Relaxed crystal structures

Ag2CuSeO4 (Fmmm), relaxed in r2SCAN+rVV10:
{"group": "Fmmm", "cell": {"a": 5.875, "b": 6.638, "c": 10.961}, "sites": [["Ag", "8f", 0.25, 0.25, 0.25], ["Cu", "4a", 0, 0, 0], ["Se", "4b", 0, 0, 0.5], ["O", "16n", 0.242, 0, 0.1211]]}

Ag2CuSeO4 (P21/m), relaxed in r2SCAN+rVV10:
{"group": "P2_1/m", "cell": {"a": 7.217, "b": 6.778, "c": 8.957, "beta": 90.61}, "sites": [["Ag", "2a", 0, 0, 0], ["Ag", "2e", 0.2015, 0.25, 0.2131], ["Ag", "2e", 0.2268, 0.25, 0.7906], ["Ag", "2e", 0.3899, 0.25, 0.492], ["Cu", "2b", 0.5, 0, 0], ["Cu", "2c", 0, 0, 0.5], ["Se", "2e", 0.7251, 0.25, 0.7745], ["Se", "2e", 0.7519, 0.25, 0.2844], ["O", "2e", 0.1088, 0.25, 0.5298], ["O", "2e", 0.3781, 0.25, 0.008], ["O", "2e", 0.6797, 0.25, 0.4635], ["O", "2e", 0.8127, 0.25, 0.9575], ["O", "4f", 0.0876, 0.5607, 0.7098], ["O", "4f", 0.4195, 0.5519, 0.2113]]}

Ag2CuSeO4 (P-1), relaxed in r2SCAN+rVV10:
{"group": "P-1", "cell": {"a": 4.506, "b": 5.05, "c": 46.881, "alpha": 88.99, "beta": 95.86, "gamma": 91.83}, "sites": [["Cu", "1a", 0, 0, 0], ["Cu", "1e", 0.5, 0.5, 0], ["Cu", "2i", 0.5444, 1.005, 0.0395], ["Cu", "2i", 0.0419, 0.5064, 0.0392], ["Cu", "2i", 0.0851, 1.0166, 0.0781], ["Cu", "2i", 0.5795, 0.5114, 0.0792], ["O", "2i", 0.7776, 0.2532, 0.0184], ["O", "2i", 0.7645, 0.7522, 0.0209], ["O", "2i", 0.3215, 0.2614, 0.057], ["O", "2i", 0.3052, 0.7575, 0.0604], ["O", "2i", 0.8574, 0.2686, 0.0948], ["O", "2i", 0.8405, 0.7754, 0.1014], ["Se", "2i", 0.765, 0.9887, 0.129], ["O", "2i", 0.3887, 1.0107, 0.1247], ["O", "2i", 0.7741, 0.7316, 0.1565], ["Ag", "2i", 0.2313, 0.4897, 0.124], ["Ag", "2i", 0.2884, 0.7982, 0.1746], ["Ag", "2i", 0.624, 0.3285, 0.1734], ["Se", "2i", 0.1975, 0.3092, 0.2245], ["O", "2i", 0.1925, 0.6508, 0.2228], ["O", "2i", 0.5727, 0.2647, 0.2297], ["O", "2i", 0.135, 0.2371, 0.1887], ["Ag", "2i", 0.7109, 0.8087, 0.2254], ["Se", "2i", 0.2454, 0.817, 0.2861], ["O", "2i", 0.2653, 0.1584, 0.2882], ["O", "2i", 0.8688, 0.7705, 0.2793], ["O", "2i", 0.2873, 0.7347, 0.322], ["Ag", "2i", 0.7525, 0.309, 0.2833], ["Ag", "2i", 0.1537, 0.2545, 0.3363], ["Se", "2i", 0.7162, 0.1791, 0.3873], ["O", "2i", 0.6971, 0.8378, 0.3852], ["O", "2i", 0.0931, 0.2263, 0.3939], ["O", "2i", 0.6722, 0.2616, 0.3515], ["Ag", "2i", 0.209, 0.6878, 0.3899], ["Ag", "2i", 0.8059, 0.7414, 0.3371], ["Se", "2i", 0.7589, 0.6939, 0.4494], ["O", "2i", 0.7711, 0.3526, 0.4509], ["O", "2i", 0.3836, 0.7331, 0.4431], ["O", "2i", 0.8071, 0.7619, 0.4854], ["Ag", "2i", 0.2528, 0.1915, 0.4474], ["Ag", "2i", 0.6769, 0.2419, 0.4997]]}

Ag2CuSeO4 (P-1), relaxed in r2SCAN+rVV10:
{"group": "P-1", "cell": {"a": 4.388, "b": 5.109, "c": 20.532, "alpha": 88.61, "beta": 95.56, "gamma": 85.81}, "sites": [["Cu", "1a", 0, 0, 0], ["Cu", "1e", 0.5, 0.5, 0], ["Cu", "2i", 0.545, 0.9877, 0.0905], ["O", "2i", 0.7412, 0.2313, 0.0464], ["O", "2i", 0.7773, 0.7303, 0.0393], ["O", "2i", 0.1972, 0.2226, 0.2038], ["O", "2i", 0.3782, 0.7733, 0.1509], ["Se", "2i", 0.1086, 0.9075, 0.2003], ["O", "2i", 0.2548, 0.7877, 0.2764], ["Ag", "2i", 1.1419, 0.4264, 0.0991], ["Ag", "2i", 0.4347, 0.3131, 0.304], ["Ag", "2i", 0.7574, 0.8067, 0.3185], ["O", "2i", 0.9359, 0.3364, 0.3468], ["Se", "2i", 0.9556, 0.2556, 0.4288], ["O", "2i", 0.9811, 0.9167, 0.4261], ["O", "2i", 0.5782, 0.3049, 0.4409], ["Ag", "2i", 0.4889, 0.7669, 0.4397]]}

Ag2CuSeO4 (P-1), relaxed in r2SCAN+rVV10:
{"group": "P-1", "cell": {"a": 6.057, "b": 6.025, "c": 12.017, "alpha": 96.89, "beta": 96, "gamma": 90.69}, "sites": [["Cu", "1a", 0, 0, 0], ["Cu", "1d", 0.5, 0, 0], ["Cu", "2i", 0.2508, 0.5048, -0.002], ["O", "2i", 0.0062, 0.7013, 0.0339], ["O", "2i", 0.5127, 0.7022, 0.0389], ["O", "2i", 0.0633, 0.1063, 0.1616], ["O", "2i", 0.5069, 0.121, 0.1598], ["Se", "2i", 0.3027, 0.197, 0.2464], ["O", "2i", 0.3268, 0.9942, 0.3311], ["Ag", "2i", 0.0426, 0.7084, 0.216], ["Ag", "2i", 0.5435, 0.7078, 0.2221], ["Ag", "2i", 0.8045, 0.3225, 0.2504], ["O", "2i", 1.0352, 0.5835, 0.3838], ["O", "2i", 0.6085, 0.5903, 0.3988], ["Se", "2i", 0.8491, 0.7397, 0.4576], ["O", "2i", 0.8273, 0.9618, 0.3836], ["Ag", "2i", 0.3698, 0.7782, 0.5166]]}

Ag2CuSeO4 (P-1), relaxed in r2SCAN+rVV10:
{"group": "P-1", "cell": {"a": 5.712, "b": 6.136, "c": 25.403, "alpha": 85.79, "beta": 91.71, "gamma": 88.29}, "sites": [["Cu", "2i", 0.0145, 0.8541, 0.0489], ["Cu", "2i", 0.508, 0.8579, 0.0485], ["Cu", "2i", 0.249, 0.3604, 0.044], ["Cu", "2i", 0.7472, 0.3557, 0.0447], ["O", "2i", -0.0065, 0.5479, 0.0623], ["O", "2i", 0.4961, 0.549, 0.0646], ["O", "2i", 0.0041, 0.1612, 0.0278], ["O", "2i", 0.5006, 0.166, 0.0264], ["O", "2i", 0.07, 0.8666, 0.1262], ["O", "2i", 0.5332, 0.9201, 0.1222], ["Se", "2i", 0.2901, 0.0127, 0.1542], ["O", "2i", 0.341, 0.8764, 0.213], ["Ag", "2i", -0.0436, 0.4311, 0.1435], ["Ag", "2i", 0.4598, 0.4959, 0.149], ["Ag", "2i", 0.7926, 0.8003, 0.1958], ["O", "2i", 0.8589, 0.1982, 0.2064], ["O", "2i", 0.4476, 0.3636, 0.2317], ["Se", "2i", 0.7191, 0.287, 0.2591], ["O", "2i", 0.8335, 0.5398, 0.2649], ["Ag", "2i", 0.2502, 0.5891, 0.2788], ["Se", "2i", 0.1968, 0.0662, 0.3207], ["O", "2i", 0.0869, 0.2047, 0.3715], ["O", "2i", 0.4789, 0.0139, 0.3439], ["O", "2i", 0.0799, 0.8149, 0.3333], ["Ag", "2i", 0.6719, 0.6826, 0.3405], ["Ag", "2i", 0.2516, 0.522, 0.3951], ["Se", "2i", 0.7324, 0.674, 0.4743], ["O", "2i", 0.8321, 0.5323, 0.4228], ["O", "2i", 0.4373, 0.6847, 0.461], ["O", "2i", 0.8061, 0.9363, 0.4579], ["Ag", "2i", 0.2213, 1.0003, 0.4466], ["Ag", "2i", 0.6569, 0.231, 0.3981]]}

Ag2CuSeO4 (P-1), relaxed in r2SCAN+rVV10:
{"group": "P-1", "cell": {"a": 4.229, "b": 5.04, "c": 20.717, "alpha": 81.49, "beta": 89.21, "gamma": 93.96}, "sites": [["Cu", "1a", 0, 0, 0], ["Cu", "1e", 0.5, 0.5, 0], ["Cu", "2i", 0.5192, 0.9215, 0.0937], ["O", "2i", 0.7119, 0.2023, 0.0341], ["O", "2i", 0.7656, 0.7084, 0.0484], ["O", "2i", 0.2906, 0.1604, 0.1415], ["O", "2i", 0.4169, 0.6527, 0.1695], ["Se", "2i", 0.5862, 0.3498, 0.1734], ["O", "2i", 0.52, 0.2333, 0.2555], ["Ag", "2i", 1.0271, 0.8497, 0.2243], ["Ag", "2i", 0.5356, 0.7661, 0.3154], ["Ag", "2i", 1.0148, 0.3696, 0.308], ["O", "2i", 1.0659, 0.9267, 0.3558], ["Se", "2i", 1.0101, 0.7899, 0.4379], ["O", "2i", 1.0096, 0.4532, 0.4291], ["O", "2i", 0.6194, 0.8211, 0.4466], ["Ag", "2i", 0.4976, 0.2878, 0.4182]]}

Ag2CuSeO4 (P-1), relaxed in r2SCAN+rVV10:
{"group": "P-1", "cell": {"a": 4.511, "b": 5.049, "c": 47.625, "alpha": 91.03, "beta": 95.93, "gamma": 92}, "sites": [["Cu", "1a", 0, 0, 0], ["Cu", "1e", 0.5, 0.5, 0], ["Cu", "2i", 0.5455, 0.0199, 0.0388], ["Cu", "2i", 0.0434, 0.5223, 0.0384], ["Cu", "2i", 0.0936, 0.0512, 0.0772], ["Cu", "2i", 0.5746, 0.5397, 0.0788], ["O", "2i", 0.7798, 0.2605, 0.0181], ["O", "2i", 0.7635, 0.7602, 0.0205], ["O", "2i", 0.3254, 0.285, 0.056], ["O", "2i", 0.3044, 0.7807, 0.0593], ["O", "2i", 0.8622, 0.3056, 0.0964], ["O", "2i", 0.8337, 0.8202, 0.0976], ["Se", "2i", 0.7523, 0.0475, 0.1244], ["O", "2i", 0.3894, 0.1028, 0.1189], ["O", "2i", 0.6417, 0.7318, 0.1472], ["Ag", "2i", 0.2191, 0.559, 0.1245], ["Ag", "2i", 0.3773, 0.9139, 0.1759], ["Ag", "2i", 0.892, 0.4808, 0.1734], ["Se", "2i", 0.2019, 0.2661, 0.2311], ["O", "2i", 0.2074, 0.6017, 0.2258], ["O", "2i", 0.5686, 0.2036, 0.2339], ["O", "2i", 0.0853, 0.1579, 0.1964], ["Ag", "2i", 0.7185, 0.7511, 0.2275], ["Se", "2i", 0.2446, 0.7504, 0.2895], ["O", "2i", 0.2702, 0.0917, 0.2922], ["O", "2i", 0.869, 0.7049, 0.2818], ["O", "2i", 0.2793, 0.6754, 0.3248], ["Ag", "2i", 0.7557, 0.2432, 0.2868], ["Ag", "2i", 0.1495, 0.1997, 0.3391], ["Se", "2i", 0.7135, 0.1391, 0.3892], ["O", "2i", 0.6937, 0.7971, 0.387], ["O", "2i", 0.0903, 0.1888, 0.3957], ["O", "2i", 0.6687, 0.211, 0.3539], ["Ag", "2i", 0.205, 0.6495, 0.3915], ["Ag", "2i", 0.799, 0.6855, 0.3394], ["Se", "2i", 0.757, 0.6764, 0.4502], ["O", "2i", 0.7692, 0.3357, 0.4517], ["O", "2i", 0.3819, 0.7129, 0.444], ["O", "2i", 0.8062, 0.7566, 0.4857], ["Ag", "2i", 0.2507, 0.1731, 0.4483], ["Ag", "2i", 0.6777, 0.2414, 0.4998]]}

Ag2CuSeO4 (P21/m), relaxed in r2SCAN+rVV10:
{"group": "P2_1/m", "cell": {"a": 5.069, "b": 5.9, "c": 7.187, "beta": 93.68}, "sites": [["Ag", "2e", 0.4538, 0.25, 0.1084], ["Ag", "2e", 0.518, 0.25, 0.6758], ["Cu", "2a", 0, 0, 0], ["Se", "2e", 0.9615, 0.25, 0.3972], ["O", "2e", 0.3001, 0.25, 0.3894], ["O", "2e", 0.7805, 0.25, 0.9252], ["O", "4f", 0.1213, 0.523, 0.7423]]}

Ag2CuSeO4 (Pc), relaxed in r2SCAN+rVV10:
{"group": "Pc", "cell": {"a": 5.858, "b": 20.999, "c": 7.031, "beta": 92.6}, "sites": [["Ag", "2a", 0, 0.0037, 0], ["Ag", "2a", 0.0668, 0.2835, 0.7205], ["Ag", "2a", 0.3282, 0.1203, 0.9898], ["Ag", "2a", 0.3497, 0.4001, 0.6279], ["Ag", "2a", 0.5062, 0.0064, 0.2025], ["Ag", "2a", 0.6149, 0.2822, 0.5124], ["Ag", "2a", 0.8105, 0.1261, 0.2261], ["Ag", "2a", 0.8514, 0.4079, 0.5989], ["Cu", "2a", 0.1151, 0.4999, 0.3603], ["Cu", "2a", 0.3365, 0.3838, 0.1322], ["Cu", "2a", 0.6094, 0.4984, 0.8609], ["Cu", "2a", 0.833, 0.384, 0.0973], ["Se", "2a", 0.0748, 0.2646, 0.2661], ["Se", "2a", 0.3461, 0.1247, 0.4606], ["Se", "2a", 0.5605, 0.2636, 0.9635], ["Se", "2a", 0.8462, 0.1264, 0.753], ["O", "2a", 0.0353, 0.2212, 0.463], ["O", "2a", 0.0453, 0.0646, 0.7395], ["O", "2a", 0.1633, 0.0884, 0.2952], ["O", "2a", 0.2783, 0.3194, 0.342], ["O", "2a", 0.3215, 0.3131, 0.9549], ["O", "2a", 0.3629, 0.4408, 0.9227], ["O", "2a", 0.3641, 0.4423, 0.3328], ["O", "2a", 0.4871, 0.1749, 0.3189], ["O", "2a", 0.5065, 0.2244, 0.7582], ["O", "2a", 0.5451, 0.062, 0.4695], ["O", "2a", 0.6717, 0.0859, 0.9024], ["O", "2a", 0.7593, 0.319, 0.8964], ["O", "2a", 0.8349, 0.3133, 0.2799], ["O", "2a", 0.8551, 0.4432, 0.3023], ["O", "2a", 0.8672, 0.4421, 0.8973], ["O", "2a", 0.9895, 0.1739, 0.9114]]}
